Relaxed surfaces of ICaO6H3 (R3)

Miller indices refer to the conventional cell with roughly a = 5.7 Å, c = 12.6 Å. A slab's termination, or an adsorbate's site, needn't be the most stable one. Unless it was free, the lattice is the bulk crystal's, which may come from another functional.

A (01-12) slab (3 Ca, 9 H, 3 I and 18 O atoms), relaxed in r2SCAN+rVV10 with the first 13 atoms held:
33
Lattice="5.4436 0 0 0 5.8118 0 0 0 26.455" pbc="T T F"
H 5.206 1.275 11.018
O 3.843 1.899 11.473
Ca 2.498 0 11.951
O 4.439 4.47 12.234
O 2.099 3.628 12.667
I 3.88 2.906 13
H 1.32 3.078 13.008
O 0.07 2.348 13.607
O 2.971 1.367 13.781
H 2.682 1.459 14.747
O 3.742 3.723 14.766
H 2.865 4.181 14.982
O 1.502 4.805 15.437
O 0.685 4.748 7.547
O 1.324 1.552 8.221
Ca 4.945 2.904 8.182
O 4.426 0.736 8.695
I 0.79 0.004 9.008
H 3.641 0.2 9.051
O 2.423 5.261 9.63
O 5.328 4.302 9.882
O 0.652 0.848 10.782
H 5.035 4.398 10.852
Ca 0.187 2.901 15.911
O 2.209 1.568 16.209
O 5.364 0.766 16.842
I 1.728 5.785 16.98
H 4.566 0.161 17.058
O 3.354 5.117 17.357
O 0.783 4.213 17.808
H 0.475 4.479 18.684
O 1.681 0.703 18.788
H 0.981 1.372 18.794

A (02-21) slab (5 Ca, 15 H, 5 I and 30 O atoms), relaxed in r2SCAN+rVV10 with the first 22 atoms held:
55
Lattice="5.8118 0 0 -2.9059 8.7356 0 0 0 27.742" pbc="T T F"
I 0 7.749 11.542
O 1.367 0.178 11.825
Ca 2.906 3.653 12.449
H 1.459 0.874 12.555
O 4.805 2.237 12.634
H 4.181 0.816 12.847
O -0.558 6.568 12.823
O 0.722 4.334 12.906
H 0.172 5.182 12.857
O 0.817 8.673 13.053
O 1.564 2.052 13.582
I 0 2.898 14.011
O 4.273 4.062 14.295
Ca 0 7.537 14.919
H -1.447 4.758 15.025
O 1.899 6.122 15.104
H 0.172 0.331 15.326
O -0.558 1.717 15.293
H 1.275 4.701 15.317
O -2.184 8.218 15.376
O 0.817 3.822 15.522
O -1.342 5.936 16.051
O 3.387 3.048 7.674
H 1.718 0.31 7.786
O 0.982 0.813 8.142
Ca 1.103 3.016 8.174
O -0.592 4.878 8.375
H -0.537 5.746 8.829
O 2.477 5.116 8.869
I 3.874 3.743 9.26
O -0.598 2.576 9.626
H 2.184 5.571 9.687
Ca 5.786 0.076 9.969
O 2.562 2.848 10.236
O -1.08 7.092 10.185
O 3.542 0.448 10.395
H 3.034 1.314 10.382
H -1.438 5.757 10.641
O 4.183 4.76 10.865
O 1.542 6.939 11.018
I 2.905 6.782 16.484
O 1.352 7.875 16.802
Ca 0.057 2.736 17.426
H 1.472 8.601 17.523
O 1.968 1.311 17.627
O 2.218 5.477 17.652
H -1.65 8.418 17.795
H 2.927 4.857 17.99
O -2.122 7.582 18.02
O 4.539 1.07 18.377
O 3.87 3.551 18.367
I 3.055 2.012 18.908
O 1.425 3.173 19.257
H 1.353 3.297 20.212
O 3.023 1.55 20.605

A (11-20) slab (8 Ca, 24 H, 8 I and 48 O atoms), relaxed in r2SCAN+rVV10 with the first 32 atoms held:
88
Lattice="5.4436 0 0 -1.5224 15.8531 0 0 0 26.6435" pbc="T T F"
Ca 3.706 2.901 11.422
I 4.666 7.914 11.422
Ca 2.945 10.828 11.422
I 3.905 15.841 11.422
H 1.782 7.921 11.594
H 1.021 15.848 11.594
O 1.004 7.581 12.145
O 0.243 15.507 12.145
O 0.122 1.753 12.239
O -0.639 9.68 12.239
H 0.998 1.969 12.698
H 0.237 9.895 12.698
O 3.234 4.732 12.789
O 2.473 12.658 12.789
H 3.523 5.698 12.881
H 2.762 13.624 12.881
O 4.107 7.147 12.987
O 3.346 15.074 12.987
O 2.361 2.424 13.322
O 1.6 10.35 13.322
O 0.692 4.557 13.771
O -0.07 12.483 13.771
I 2.325 3.951 14.328
Ca 0.604 6.865 14.328
I 1.564 11.877 14.328
Ca -0.157 14.791 14.328
H 4.885 3.958 14.5
H 4.124 11.885 14.5
O 4.106 3.618 15.051
O 2.463 5.717 15.145
O 3.345 11.544 15.051
O 1.702 13.643 15.145
O 0.334 11.596 7.329
O 1.893 9.315 7.837
I 1.982 11.141 7.937
O 0.853 5.08 8.111
I 2.466 4.2 8.476
O 1.973 13.264 8.649
Ca 1.338 7.292 8.778
H 5.037 4.099 8.906
O 3.143 5.891 8.86
H 4.341 10.435 9.129
Ca -0.271 13.09 9.056
O 4.295 3.571 9.284
O 3.839 11.223 9.388
H 2.504 13.581 9.406
H 4.149 6.056 9.849
O 1.208 11.039 9.812
O 0.881 0.722 9.878
O 0.015 8.702 9.938
H 0.731 10.149 9.873
H 1.035 1.687 9.973
O 1.848 3.413 9.999
O 3.898 14.25 10.5
O -0.548 6.247 10.552
O 2.99 8.403 10.817
O 3.791 0.588 10.884
H 3.353 5.969 15.604
O 0.092 8.707 15.643
H 2.601 13.847 15.59
O 0.896 0.689 15.799
H 0.408 9.654 15.76
H 1.168 1.641 15.903
O 1.787 3.18 15.907
O 1.01 11.112 15.891
O 4.643 6.419 16.183
O 3.947 14.201 16.194
O 3.823 0.511 16.669
O 2.942 8.45 16.673
Ca 3.753 2.742 17.11
I 4.634 7.958 17.204
Ca 2.95 10.727 17.193
I 3.887 15.652 17.318
H 1.639 7.769 17.482
H 0.918 15.656 17.469
O 0.852 7.426 17.992
O -0.665 9.61 18.031
O 0.179 15.346 18.056
O 0.138 1.675 18.163
O 3.87 7.06 18.736
H 0.647 10.303 18.711
O 3.157 14.928 18.769
H 0.498 1.533 19.047
O 4.036 4.373 18.972
O 1.468 10.816 18.963
O 2.957 3.792 19.179
H 4.618 6.803 19.295
H 1.176 11.578 19.47

A (11-20) slab (8 Ca, 24 H, 8 I and 48 O atoms), relaxed in r2SCAN+rVV10 with the first 32 atoms held:
88
Lattice="5.4436 0 0 -1.5224 15.8531 0 0 0 26.6435" pbc="T T F"
Ca 3.706 2.901 11.422
I 4.666 7.914 11.422
Ca 2.945 10.828 11.422
I 3.905 15.841 11.422
H 1.782 7.921 11.594
H 1.021 15.848 11.594
O 1.004 7.581 12.145
O 0.243 15.507 12.145
O 0.122 1.753 12.239
O -0.639 9.68 12.239
H 0.998 1.969 12.698
H 0.237 9.895 12.698
O 3.234 4.732 12.789
O 2.473 12.658 12.789
H 3.523 5.698 12.881
H 2.762 13.624 12.881
O 4.107 7.147 12.987
O 3.346 15.074 12.987
O 2.361 2.424 13.322
O 1.6 10.35 13.322
O 0.692 4.557 13.771
O -0.07 12.483 13.771
I 2.325 3.951 14.328
Ca 0.604 6.865 14.328
I 1.564 11.877 14.328
Ca -0.157 14.791 14.328
H 4.885 3.958 14.5
H 4.124 11.885 14.5
O 4.106 3.618 15.051
O 2.463 5.717 15.145
O 3.345 11.544 15.051
O 1.702 13.643 15.145
O 0.335 11.597 7.329
O 1.894 9.317 7.837
I 1.983 11.142 7.937
O 0.853 5.081 8.11
I 2.465 4.2 8.476
O 1.974 13.264 8.648
Ca 1.342 7.294 8.781
H 5.036 4.098 8.903
O 3.144 5.89 8.858
H 4.341 10.434 9.129
Ca -0.269 13.089 9.058
O 4.295 3.569 9.282
O 3.839 11.222 9.387
H 2.506 13.582 9.406
H 4.152 6.055 9.849
O 1.208 11.04 9.812
O 0.881 0.721 9.877
O 0.015 8.702 9.938
H 0.731 10.15 9.873
H 1.035 1.687 9.973
O 1.848 3.415 9.999
O 3.898 14.25 10.499
O -0.546 6.246 10.551
O 2.989 8.402 10.815
O 3.791 0.588 10.883
H 3.351 5.972 15.611
O 0.091 8.711 15.635
H 2.602 13.844 15.587
O 0.895 0.679 15.803
H 0.411 9.657 15.753
H 1.161 1.633 15.905
O 1.785 3.175 15.903
O 1.01 11.115 15.89
O 4.634 6.432 16.186
O 3.954 14.186 16.194
O 3.823 0.482 16.666
O 2.941 8.473 16.67
Ca 3.743 2.708 17.098
I 4.631 7.977 17.203
Ca 2.95 10.75 17.2
I 3.889 15.633 17.322
H 1.637 7.787 17.479
H 0.922 15.636 17.467
O 0.851 7.44 17.986
O -0.657 9.636 18.014
O 0.183 15.333 18.058
O 0.132 1.657 18.16
O 3.865 7.103 18.739
H 0.646 10.33 18.707
O 3.162 14.905 18.771
O 3.956 4.31 18.995
O 1.465 10.842 18.965
H 0.48 1.523 19.05
O 2.871 3.725 19.173
H 4.613 6.814 19.283
H 1.171 11.606 19.469

A (01-15) slab (5 Ca, 15 H, 5 I and 30 O atoms), relaxed in r2SCAN+rVV10 with the first 20 atoms held:
55
Lattice="5.8118 0 0 2.9059 9.4203 0 0 0 25.998" pbc="T T F"
H 4.364 6.194 10.969
O 5.254 9.044 11.033
H 7.087 5.929 11.104
I 2.906 1.36 11.17
O 3.628 3.116 11.617
O 7.711 6.974 12.09
O 1.367 1.856 12.261
H 3.078 3.679 12.254
O 4.47 6.114 12.53
O 3.723 0.742 12.83
Ca 5.812 7.993 13.09
H 1.459 1.712 13.259
O 2.348 4.562 13.323
H 4.181 1.447 13.395
I 2.906 6.299 13.461
O 3.628 8.055 13.908
O 4.805 2.492 14.381
H 3.078 8.618 14.544
O 7.179 6.795 14.551
O 1.564 1.632 14.82
O 4.797 6.463 7.521
O 5.411 0.432 7.925
O 7.377 5.677 7.998
H 4.498 4.044 8.195
O 0.979 0.152 8.308
Ca 2.928 7.498 8.379
H 4.973 0.706 8.786
O 5.257 4.093 8.796
H 1.3 0.943 8.853
I 5.848 5.958 8.884
O 6.561 7.685 9.341
O 1.876 2.032 9.817
O 4.279 6.373 9.972
H 6.002 8.246 9.998
O 4.472 1.201 10.244
O 6.579 5.243 10.542
Ca 5.817 3.043 10.862
O 3.708 5.698 15.113
O 5.139 0.135 15.42
Ca 2.884 3.514 15.481
H 7.042 6.422 15.46
I 5.826 1.833 15.75
H 3.708 6.386 15.856
O 6.46 3.442 16.358
O 4.199 2.038 16.962
H 5.331 4.463 17.109
O 6.579 6.552 17.099
O 3.704 7.325 17.112
H 1.543 0.56 17.412
O 0.667 0.992 17.466
Ca 7.671 8.684 17.46
O 4.54 4.838 17.569
H 4.448 2.67 17.663
I 5.1 6.764 18.166
O 5.644 8.545 18.457
